Relaxed structures from a DFT study of an O vacancy near the interface of amorphous Al2O3 on amorphous InGaZnO4

They can include metastable forms and reference structures, such as a clean host or a free molecule. Learned potentials proposed many of the starting structures, and made any amorphous part.

A periodic cell (Al52Ga20In20O157Zn20), relaxed in r2SCAN:
269
Lattice="11 0 0 0 11 0 0 0 25.6374" pbc="T T T"
O 7.613 9.469 0.247
O 0.326 9.928 0.231
Ga 8.305 3.81 0.312
Zn 7.05 0.293 0.536
In 2.567 3.926 0.485
Zn 3.562 0.597 0.591
O 5.682 7.208 0.691
O 5.9 3.238 1.135
Ga 5.709 5.305 1.074
O 8.954 5.367 1.144
In 3.526 7.433 1.09
O 1.389 7.704 1.132
In 9.469 9.08 1.098
In 10.944 6.148 1.21
O 3.852 5.342 1.317
O 3.384 9.807 1.38
O 9.089 2.67 1.55
O 3.112 2.192 1.636
Zn 10.996 2.908 1.644
O 0.482 1.011 1.719
Zn 1.543 9.609 1.851
O 5.967 0.323 2.219
O 0.964 4.472 2.227
O 8.924 10.627 2.447
Ga 5.887 2.136 2.532
O 9.756 7.553 2.597
O 6.37 5.533 2.86
Zn 8.521 5.862 3.05
Ga 10.544 0.255 3.092
In 4.515 9.869 3.088
O 4.133 7.739 3.157
Ga 2.916 1.971 3.432
Zn 8.914 2.846 3.46
O 0.51 9.718 3.452
O 7.216 2.057 3.846
O 4.667 2.697 3.823
O 1.171 6.774 3.801
Zn 4.967 4.686 3.968
Ga 1.45 4.897 3.981
Ga 10.886 8.07 4.028
In 7.451 10.866 3.996
O 3.284 0.267 4.074
O 6.178 9.258 4.105
O 9.423 4.494 4.234
In 6.028 7.226 4.274
O 10.171 1.473 4.402
O 1.761 2.937 4.457
Zn 2.877 7.258 4.571
O 3.256 5.2 4.651
O 7.996 6.773 4.89
Ga 5.835 2.423 5.397
O 6.239 4.191 5.5
O 8.615 10.042 5.524
O 6.197 0.651 5.72
Zn 10.983 3.055 5.654
Zn 3.983 0.395 5.828
O 0.835 4.861 5.817
O 10.657 8.144 5.87
In 8.31 4.802 5.972
O 5.439 6.843 6.245
In 9.76 0.564 6.314
In 2.721 3.878 6.367
O 4.154 2.235 6.479
In 8.594 8.099 6.482
O 9.301 2.704 6.654
Zn 0.212 6.389 6.753
In 3.774 8.035 6.788
O 0.63 10.753 6.808
O 4.411 10.133 7.138
O 1.185 2.677 7.369
Zn 5.648 5.302 7.38
O 9.342 6.199 7.355
Ga 0.634 9.089 7.58
In 6.543 10.719 7.577
O 1.545 7.476 7.702
O 7.36 4.391 7.852
O 7.2 8.766 7.864
Zn 1.626 0.867 8.017
O 4.012 4.355 7.958
O 8.544 0.443 8.054
In 8.093 2.527 8.454
Ga 4.422 2.561 8.465
O 6.106 1.738 8.55
O 10.109 9.007 8.68
O 4.144 8.223 8.912
O 3.33 1.064 9.017
Zn 8.43 5.52 9.023
Ga 3.89 10.141 8.953
O 1.976 9.746 9.116
In 0.286 3.122 9.233
O 5.94 6.057 9.318
Zn 2.233 7.615 9.553
In 6.226 8.105 9.578
O 0.265 1.029 9.652
O 9.377 3.752 9.652
O 5.663 10.284 9.718
In 9.551 10.867 9.839
O 1.874 3.994 10.084
Ga 10.002 7.872 10.172
O 4.601 3.331 10.332
Ga 4.721 5.193 10.348
O 8.336 7.026 10.264
Zn 6.195 1.084 10.48
O 8.149 1.366 10.523
O 0.525 6.94 10.484
Zn 1.913 10.967 10.629
O 3.251 6.396 10.75
Ga 2.99 2.979 11.225
O 9.818 9.381 11.31
In 1.327 5.384 11.65
O 2.2 1.444 11.774
In 9.093 2.755 11.764
O 3.083 9.65 11.778
Zn 7.572 6.258 11.976
Ga 4.27 7.33 12.018
O 5.709 8.519 11.993
O 10.915 3.701 12.095
O 5.473 5.843 12.057
O 5.269 1.197 12.162
O 8.123 4.504 12.416
Zn 4.845 10.338 12.35
O 2.916 4.227 12.556
O 10.15 1.135 12.831
Ga 0.963 1.34 13.119
Ga 9.764 8.95 13.092
O 8.229 7.797 13.172
Ga 2.211 9.162 13.344
O 0.508 8.273 13.447
Zn 4.399 4.809 13.514
O 3.225 7.451 13.469
Ga 5.959 1.965 13.654
O 7.814 2.164 13.748
O 0.602 5.582 13.664
Ga 6.628 8.489 13.749
Al 10.949 3.991 13.852
O 5.896 3.762 14.036
O 6.202 10.242 14.047
O 1.45 10.797 13.977
Al 7.736 4.06 14.079
O 1.001 2.68 14.342
O 9.461 9.925 14.593
Al 0.621 6.972 14.661
In 9.315 1.042 14.816
O 9.454 3.87 14.829
O 7.436 5.603 15.025
O 3.093 9.276 15.096
O 5.715 7.66 15.22
O 4.137 5.742 15.319
Al 3.642 7.559 15.317
O 5.308 1.463 15.36
O 10.182 7.229 15.616
O 1.978 6.797 15.721
Al 1.937 10.473 15.696
Al 6.167 10.948 15.669
O 3.076 3.448 15.835
Al 5.823 5.749 15.859
Al 1.391 2.577 16.107
Al 2.472 5.092 16.113
Al 8.609 6.503 16.062
Al 9.823 8.978 16.062
O 7.815 0.3 16.223
O 2.242 1.054 16.303
O 10.531 1.903 16.418
Al 4.601 2.785 16.399
O 0.694 4.303 16.391
O 8.179 8.267 16.36
O 0.447 9.687 16.388
Al 9.838 3.602 16.669
O 5.737 4.141 16.777
O 5.514 9.785 16.8
Al 6.512 8.269 16.942
O 8.059 2.798 17.198
O 8.894 5.145 17.186
O 3.953 7.707 17.283
O 6.642 6.446 17.363
Al 7.278 4.299 17.628
O 2.708 10.197 17.674
Al 7.897 1.154 17.772
O 4.3 1.961 17.918
O 2.596 5.262 17.875
Al 4.176 9.35 17.854
Al 2.631 1.09 18.149
O 1.526 2.576 18.103
Al 0.963 9.605 18.101
Al 2.75 6.922 18.352
O 10.263 3.506 18.518
Al 1.121 4.358 18.488
O 6.481 0.552 18.642
O 1.374 7.972 18.561
O 10.174 9.106 18.569
Al 10.882 1.82 18.712
O 6.752 8.54 18.717
O 9.323 0.825 18.753
O 0.083 5.778 18.823
O 0.855 0.22 18.855
Al 7.197 6.819 19.145
Al 9.448 5.061 19.216
O 7.457 4.753 19.325
O 8.929 6.85 19.34
Al 10.686 7.451 19.269
Al 5.118 1.536 19.466
O 4.548 9.37 19.63
Al 9.474 10.317 19.665
Al 6.379 9.997 19.798
O 3.341 0.905 19.877
O 3.459 6.795 19.963
O 1.829 4.304 20.291
O 5.945 6.414 20.34
O 5.996 2.821 20.44
O 0.426 1.928 20.487
O 7.988 10.209 20.52
Al 0.964 0.208 20.735
Al 6.147 4.645 20.775
Al 4.845 7.788 20.759
O 2.066 9.771 20.842
O 5.566 0.377 20.874
O 9.784 4.735 20.942
Al 3.753 10.491 20.943
Al 2.932 5.493 21.024
O 0.121 7.484 20.99
O 10.436 10.376 21.097
Al 1.296 3.063 21.439
O 6.205 8.799 21.46
O 4.367 4.596 21.598
Al 6.607 1.68 21.814
Al 0.07 5.807 21.816
Al 1.673 8.187 21.776
O 3.625 8.283 22.024
Al 7.594 9.634 22.143
O 8.28 2.37 22.241
O 1.843 6.303 22.157
O 7.191 4.888 22.284
Al 8.874 4.235 22.383
O 1.004 0.465 22.538
O 2.692 2.491 22.455
O 0.463 4.022 22.64
O 3.867 10.96 22.745
Al 4.14 3.405 22.894
Al 10.613 10.25 22.887
O 6.972 0.115 22.998
O 9.058 9.098 23.005
O 5.624 2.46 23.098
O 9.786 5.972 23.087
Al 2.473 0.899 23.274
O 0.763 8.857 23.274
O 5.024 6.437 23.598
Al 4.145 7.907 23.648
Al 6.588 5.785 23.696
Al 5.343 10.821 23.725
Al 9.278 7.486 23.783
Al 8.756 1.779 23.858
O 10.015 0.56 24.192
O 9.33 3.587 24.198
O 7.576 7.185 24.208
Al 0.115 3.978 24.332
O 5.364 9.126 24.263
O 4.058 3.485 24.668
O 2.817 7.998 24.761
O 2.156 0.596 24.929
Al 5.731 2.667 24.979
Al 1.049 8.394 25.015
O 7.522 1.978 25.13
O 6.712 4.638 25.08
O 5.218 0.842 25.18
O 0.993 5.178 25.248
O 10.27 7.675 25.245
Al 6.561 8.236 25.235
O 0.603 2.615 25.34
Al 0.468 0.763 25.505

A periodic cell (Al52Ga20In20O157Zn20), relaxed in r2SCAN:
269
Lattice="11 0 0 0 11 0 0 0 25.6374" pbc="T T T"
O 7.592 9.477 0.21
O 0.279 9.916 0.224
Ga 8.282 3.682 0.286
In 2.59 3.923 0.519
Zn 6.916 0.247 0.575
Zn 3.626 0.536 0.638
O 5.687 7.215 0.703
O 8.968 5.253 1.021
In 10.938 6.09 1.049
Ga 5.694 5.31 1.083
O 1.354 7.715 1.135
In 9.424 9.073 1.056
O 5.926 3.242 1.169
In 3.541 7.511 1.173
O 3.841 5.388 1.339
O 3.116 2.161 1.65
O 9.092 2.591 1.587
Zn 10.987 2.883 1.61
O 3.361 9.796 1.558
O 0.491 0.964 1.679
Zn 1.504 9.676 1.835
O 5.657 0.343 2.085
O 0.941 4.45 2.158
O 9.668 7.411 2.424
Ga 5.843 2.092 2.545
O 8.816 10.521 2.545
O 6.389 5.596 2.877
Zn 8.421 5.75 2.869
Ga 10.389 0.354 2.962
O 4.267 7.829 3.251
In 4.507 9.99 3.326
O 0.332 9.652 3.394
Ga 2.947 1.909 3.452
Zn 8.841 2.839 3.497
O 1.305 6.694 3.666
O 7.176 1.923 3.821
Ga 10.852 7.761 3.764
O 4.67 2.651 3.876
Ga 1.458 4.819 3.929
Zn 5.059 4.686 4.054
O 9.248 4.542 4.198
O 3.102 0.256 4.293
O 1.73 2.911 4.348
In 6.12 7.394 4.327
O 6.272 9.487 4.325
O 10.093 1.465 4.373
In 7.756 10.944 4.448
O 3.273 5.156 4.611
Zn 2.954 7.194 4.587
O 8.042 6.984 4.983
Zn 0.181 9.915 5.285
Ga 5.809 2.31 5.481
O 6.254 4.106 5.525
Zn 0.089 2.73 5.626
O 10.715 7.987 5.575
O 0.782 4.786 5.754
In 8.23 5.041 5.918
O 9.211 10.19 5.851
O 6.797 0.895 6.12
O 5.382 6.748 6.19
Zn 3.025 0.486 6.318
In 2.749 3.869 6.287
O 4.152 2.134 6.468
Zn 0.331 6.4 6.679
In 8.775 8.19 6.669
In 3.866 8.123 6.786
O 1.026 10.609 6.822
O 9.702 2.48 7.143
O 1.435 2.468 7.16
O 4.288 10.259 7.235
O 9.46 6.25 7.343
In 10.012 0.406 7.432
Zn 5.638 5.265 7.427
O 1.667 7.453 7.68
O 7.465 4.454 7.798
O 7.11 8.8 7.778
In 6.406 10.801 7.838
O 3.971 4.327 7.926
Ga 0.964 9.128 7.981
Ga 4.277 2.533 8.416
In 8.024 2.583 8.548
O 10.181 8.962 8.466
O 6.014 1.872 8.645
O 8.341 0.36 8.66
In 0.26 3.108 8.758
O 4.165 8.197 8.914
Zn 8.571 5.563 9.002
O 3.383 1.048 9.145
Ga 3.864 10.121 9.127
O 5.913 6.004 9.329
O 10.86 1.037 9.397
O 1.995 9.682 9.413
O 9.483 3.886 9.629
Zn 2.297 7.444 9.573
In 6.264 8.068 9.55
Zn 1.647 0.544 9.912
O 5.625 10.25 9.886
O 1.663 3.934 10.021
Ga 9.98 7.989 10.095
O 8.314 7.111 10.187
O 4.507 3.344 10.381
Ga 4.713 5.204 10.437
O 0.459 6.97 10.437
In 9.267 0.284 10.636
Zn 5.892 1.683 10.6
O 7.868 1.891 10.728
O 3.211 6.332 10.817
Ga 2.826 2.999 11.18
O 9.733 9.39 11.329
O 2.063 1.396 11.575
In 1.214 5.369 11.641
In 9.159 3.183 11.681
O 3.448 9.279 11.798
Zn 7.478 6.43 11.97
Ga 4.245 7.461 12.023
O 5.956 8.383 12.01
O 5.411 5.867 12.089
Zn 5.139 10.275 12.075
O 5.194 1.178 12.274
O 10.98 3.699 12.304
O 10.058 1.048 12.52
O 8.085 4.713 12.486
O 2.806 4.174 12.57
Ga 0.883 1.252 12.94
Ga 9.822 8.919 13.132
O 8.328 7.77 13.29
Ga 2.328 9.123 13.271
O 0.57 8.29 13.42
Zn 4.326 4.82 13.48
O 3.229 7.337 13.526
Ga 5.961 1.966 13.706
O 0.598 5.632 13.673
O 7.815 2.207 13.789
Ga 6.704 8.475 13.82
O 1.526 10.761 13.819
O 5.861 3.778 14.025
Al 0.059 4.016 14.108
Al 7.708 4.09 14.095
O 6.336 10.234 14.065
O 0.804 2.397 14.339
O 9.537 9.991 14.598
Al 0.669 7.018 14.664
In 9.314 1.099 14.786
O 9.412 3.859 14.862
O 7.426 5.597 15.08
O 3.11 9.26 15.08
O 5.718 7.631 15.245
O 4.115 5.706 15.347
Al 3.637 7.534 15.327
O 5.339 1.444 15.403
O 10.22 7.282 15.621
Al 1.928 10.469 15.561
Al 6.214 10.931 15.678
O 3.059 3.395 15.774
O 1.977 6.798 15.779
Al 5.8 5.741 15.866
O 0.678 4.263 16.015
Al 8.658 6.516 16.018
Al 1.385 2.514 16.062
Al 2.455 5.055 16.066
Al 9.832 9.021 16.102
O 7.854 0.325 16.24
O 2.232 0.999 16.282
O 8.177 8.265 16.337
O 0.494 9.697 16.342
Al 4.596 2.778 16.386
O 10.5 1.894 16.502
Al 9.778 3.594 16.676
O 5.72 4.133 16.787
O 5.539 9.766 16.8
Al 6.516 8.238 16.946
O 8.053 2.851 17.244
O 8.923 5.188 17.198
O 3.955 7.688 17.288
O 6.621 6.416 17.402
Al 7.259 4.374 17.625
O 2.75 10.201 17.728
Al 7.892 1.189 17.778
O 2.519 5.215 17.839
Al 4.195 9.331 17.849
O 4.278 1.966 17.909
O 1.532 2.6 18.031
Al 1.011 9.618 18.049
Al 2.633 1.073 18.123
Al 2.718 6.891 18.31
O 10.32 3.547 18.487
O 1.367 7.98 18.542
O 10.169 9.125 18.483
O 6.473 0.568 18.632
Al 10.875 1.813 18.622
Al 1.155 4.321 18.638
O 6.756 8.535 18.719
O 0.854 0.227 18.81
O 9.309 0.852 18.767
O 0.126 5.777 18.872
Al 9.458 5.085 19.198
Al 7.206 6.822 19.162
O 7.469 4.784 19.335
O 8.948 6.874 19.329
Al 10.699 7.471 19.251
Al 5.108 1.556 19.449
O 4.558 9.372 19.635
Al 9.482 10.321 19.626
Al 6.382 10.006 19.784
O 3.325 0.933 19.878
O 3.448 6.771 19.927
O 1.89 4.256 20.325
O 0.45 1.938 20.426
O 5.98 2.846 20.42
O 5.946 6.428 20.36
O 7.999 10.193 20.492
Al 0.979 0.218 20.694
Al 4.835 7.795 20.75
Al 6.151 4.659 20.78
O 2.078 9.775 20.83
O 5.569 0.398 20.861
O 9.775 4.736 20.922
Al 3.754 10.514 20.914
Al 2.946 5.502 21.041
O 0.112 7.508 20.982
O 10.455 10.372 21.055
Al 1.312 3.011 21.456
O 6.191 8.82 21.467
O 4.374 4.613 21.628
Al 6.594 1.705 21.787
Al 0.052 5.807 21.793
Al 1.674 8.189 21.761
O 3.606 8.226 22.027
O 1.815 6.291 22.14
Al 7.603 9.637 22.119
O 8.27 2.357 22.202
O 7.199 4.881 22.283
Al 8.88 4.21 22.368
O 1.012 0.489 22.51
O 2.704 2.477 22.491
O 0.439 3.987 22.605
O 3.872 10.937 22.717
Al 10.621 10.244 22.845
Al 4.14 3.413 22.913
O 7.002 0.128 22.983
O 9.065 9.081 22.968
O 5.629 2.477 23.088
O 9.781 5.953 23.072
Al 2.487 0.866 23.284
O 0.786 8.876 23.266
O 5.032 6.443 23.633
Al 6.585 5.763 23.701
Al 9.267 7.471 23.748
Al 4.133 7.901 23.662
Al 5.356 10.816 23.684
Al 8.713 1.718 23.814
O 10.008 0.528 24.146
O 9.327 3.527 24.164
O 7.577 7.168 24.208
Al 0.114 3.909 24.296
O 5.359 9.13 24.252
O 4.06 3.492 24.687
O 2.83 8.032 24.803
O 2.181 0.523 24.942
Al 5.729 2.684 24.98
Al 1.054 8.404 25.009
O 5.201 0.852 25.116
O 7.516 1.955 25.133
O 6.679 4.597 25.065
O 1.029 5.118 25.17
O 10.271 7.666 25.2
Al 6.545 8.221 25.214
O 0.597 2.562 25.313
Al 0.474 0.735 25.454

A periodic cell (Al52Ga20In20O157Zn20, charge +2), relaxed in HSE06:
269
Lattice="11 0 0 0 11 0 0 0 25.6374" pbc="T T T"
O 7.579 9.435 0.231
O 0.238 9.884 0.235
Ga 8.268 3.702 0.262
Zn 6.893 0.225 0.424
Zn 3.592 0.526 0.53
In 2.583 3.909 0.491
O 5.66 7.222 0.732
O 8.941 5.29 0.999
Ga 5.664 5.309 1.058
In 10.917 6.078 1.062
In 3.497 7.474 1.137
In 9.393 9 1.09
O 5.893 3.236 1.185
O 1.333 7.678 1.158
O 3.817 5.367 1.334
O 3.369 9.759 1.419
O 3.072 2.141 1.583
O 9.028 2.651 1.609
Zn 10.945 2.842 1.607
O 0.424 0.92 1.704
Zn 1.509 9.65 1.776
O 5.688 0.327 1.973
O 0.848 4.448 2.22
Ga 5.882 2.032 2.518
O 9.744 7.389 2.529
O 8.902 10.352 2.666
Zn 8.414 5.68 2.824
O 6.335 5.593 2.903
Ga 10.432 0.237 3.053
In 4.58 9.939 3.109
O 4.136 7.834 3.241
Ga 2.909 1.814 3.356
Zn 8.793 2.771 3.52
O 0.532 9.656 3.508
O 7.13 1.837 3.872
O 4.637 2.479 3.856
Ga 10.919 7.848 3.888
Zn 5.03 4.524 3.957
Ga 1.388 4.737 3.961
O 1.343 6.671 3.956
O 3.055 0.083 4.054
O 9.083 4.519 4.233
In 6.011 7.394 4.231
O 6.282 9.442 4.166
O 1.671 2.711 4.317
O 10.001 1.386 4.391
In 7.78 10.855 4.504
O 3.23 4.876 4.558
Zn 3.118 6.886 4.683
Zn 1.597 10.282 4.984
O 7.639 6.909 5.363
Ga 5.714 2.134 5.473
Zn 0.019 2.543 5.643
O 6.109 3.994 5.572
O 10.585 7.877 5.642
O 0.72 4.54 5.764
O 4.657 7.023 5.858
In 8.184 4.986 5.984
O 8.972 10.073 6.025
O 6.699 0.753 6.134
In 2.703 3.515 6.163
O 4.134 1.883 6.539
Zn 0.255 6.269 6.499
In 8.763 8.12 6.724
O 1.222 10.299 6.823
O 1.439 2.145 7.16
O 9.748 2.215 7.209
Zn 2.879 0.46 7.257
Zn 5.566 4.778 7.288
O 9.437 6.165 7.377
In 10.06 0.085 7.456
O 1.707 7.133 7.605
In 4.954 7.827 7.691
O 4.356 9.901 7.699
O 3.778 4.154 7.808
O 7.492 4.312 7.836
In 6.365 10.8 7.913
O 6.967 8.671 7.974
Ga 1.161 8.825 8.047
Ga 4.298 2.507 8.531
O 10.319 8.87 8.498
In 8.094 2.449 8.569
O 8.357 0.204 8.728
O 6.043 1.889 8.685
In 0.264 2.903 8.728
O 5.529 6.048 8.72
Zn 8.664 5.466 9.019
O 3.379 0.966 9.151
Zn 1.808 6.051 9.173
O 10.918 0.87 9.384
O 2.071 9.587 9.449
O 9.539 3.776 9.615
Ga 3.94 9.982 9.659
O 1.58 4.094 9.831
O 4.66 8.213 9.816
Zn 1.665 0.375 10.048
Ga 10.011 7.964 10.125
In 6.731 8.562 10.132
O 5.823 10.523 10.081
Ga 4.644 5.328 10.162
O 8.299 7.099 10.221
O 4.415 3.455 10.285
O 0.26 6.696 10.389
O 3.072 6.281 10.637
In 9.336 0.286 10.671
Zn 6.027 1.486 10.66
O 7.957 1.875 10.742
Ga 2.749 3.199 11.104
O 9.667 9.354 11.348
O 1.962 1.603 11.477
Ga 4.234 7.63 11.649
In 9.234 3.189 11.696
O 5.454 6.017 11.729
O 3.49 9.626 11.748
In 1.191 5.519 11.85
Zn 7.506 6.412 12.06
O 5.992 8.537 12.165
O 5.179 1.347 12.348
O 0.033 3.771 12.348
O 10.089 1.107 12.509
O 2.796 4.3 12.549
O 8.163 4.719 12.482
Zn 5.096 10.439 12.555
Ga 0.908 1.36 12.941
Ga 9.82 8.97 13.196
Ga 2.34 9.187 13.2
Zn 4.406 5.016 13.278
O 3.325 7.475 13.273
O 8.339 7.815 13.309
O 0.577 8.342 13.41
Ga 5.953 2.153 13.751
O 7.812 2.279 13.829
O 0.446 5.738 13.759
O 1.565 10.837 13.752
Ga 6.76 8.539 13.924
O 5.901 3.974 13.959
Al 7.766 4.16 14.106
Al 0.052 4.071 14.178
O 6.329 10.306 14.154
O 0.812 2.455 14.36
O 9.527 10.054 14.646
Al 0.609 7.13 14.737
In 9.291 1.157 14.838
O 9.414 3.882 14.899
O 3.13 9.309 14.979
O 7.464 5.684 15.055
O 4.13 5.771 15.216
Al 3.678 7.588 15.203
O 5.699 7.68 15.239
O 5.353 1.559 15.421
Al 1.954 10.527 15.508
O 2.032 6.864 15.662
O 10.197 7.378 15.728
Al 6.207 0.039 15.753
O 3.066 3.46 15.777
Al 5.807 5.766 15.797
O 0.703 4.324 16.006
Al 2.476 5.122 16.021
Al 1.401 2.574 16.073
Al 8.617 6.602 16.091
Al 9.81 9.113 16.223
O 7.852 0.4 16.28
O 2.248 1.05 16.256
O 8.111 8.357 16.305
O 0.534 9.741 16.28
Al 4.576 2.85 16.42
O 10.489 1.943 16.506
Al 9.747 3.624 16.707
O 5.714 4.199 16.753
O 5.52 9.825 16.805
Al 6.463 8.275 16.951
O 8.915 5.226 17.204
O 8.03 2.912 17.277
O 3.962 7.734 17.262
O 6.651 6.45 17.36
Al 7.239 4.446 17.625
O 2.761 10.25 17.684
Al 7.88 1.258 17.82
O 2.508 5.287 17.794
O 4.271 2.026 17.922
Al 4.19 9.367 17.85
O 1.532 2.64 18.014
Al 1.038 9.671 17.983
Al 2.635 1.115 18.108
Al 2.723 6.949 18.292
O 10.124 9.182 18.334
O 10.325 3.589 18.483
O 1.352 8.033 18.494
O 6.453 0.61 18.633
Al 10.878 1.852 18.614
Al 1.153 4.373 18.604
O 6.7 8.551 18.717
O 0.847 0.25 18.78
O 9.308 0.9 18.771
O 0.118 5.821 18.836
Al 9.453 5.138 19.176
Al 7.192 6.852 19.163
Al 10.698 7.508 19.2
O 7.446 4.854 19.332
O 8.942 6.934 19.282
Al 5.094 1.596 19.457
O 4.533 9.412 19.634
Al 9.47 10.344 19.575
Al 6.356 10.039 19.784
O 3.318 0.961 19.856
O 3.429 6.808 19.911
O 1.868 4.293 20.303
O 0.452 1.952 20.402
O 5.971 2.891 20.415
O 5.932 6.469 20.369
O 7.992 10.194 20.451
Al 0.957 0.228 20.666
Al 4.816 7.832 20.74
Al 6.134 4.699 20.788
O 2.069 9.796 20.817
O 5.56 0.442 20.863
O 9.759 4.786 20.896
O 0.107 7.545 20.931
Al 3.729 10.551 20.892
Al 2.923 5.537 21.024
O 10.445 10.352 21.001
Al 1.285 3.045 21.433
O 6.161 8.877 21.457
O 4.347 4.65 21.631
Al 1.656 8.209 21.741
Al 6.587 1.754 21.777
Al 0.024 5.854 21.758
O 3.584 8.219 22.025
O 1.777 6.31 22.119
Al 7.598 9.665 22.088
O 8.266 2.391 22.191
O 7.19 4.905 22.285
Al 8.886 4.249 22.356
O 0.965 0.492 22.474
O 2.667 2.498 22.481
O 0.383 3.981 22.596
O 3.832 10.955 22.687
Al 10.597 10.243 22.808
Al 4.114 3.426 22.893
O 9.043 9.088 22.945
O 6.998 0.147 22.965
O 9.765 5.983 23.045
O 5.617 2.516 23.071
Al 2.435 0.874 23.249
O 0.75 8.874 23.253
Al 5.333 10.816 23.614
Al 6.572 5.769 23.704
O 5.029 6.471 23.688
Al 9.245 7.486 23.742
Al 4.101 7.908 23.66
Al 8.699 1.734 23.792
O 9.976 0.525 24.128
O 9.302 3.55 24.172
O 7.563 7.169 24.213
O 5.328 9.146 24.245
Al 0.095 3.882 24.293
O 4.043 3.499 24.671
O 2.779 7.992 24.788
O 2.112 0.513 24.899
O 5.177 0.86 25.044
Al 5.709 2.691 24.957
Al 1.012 8.389 24.993
O 7.498 1.969 25.11
O 6.652 4.606 25.082
O 1.008 5.064 25.21
O 10.249 7.646 25.207
Al 6.506 8.208 25.2
O 0.531 2.532 25.33
Al 0.416 0.706 25.45
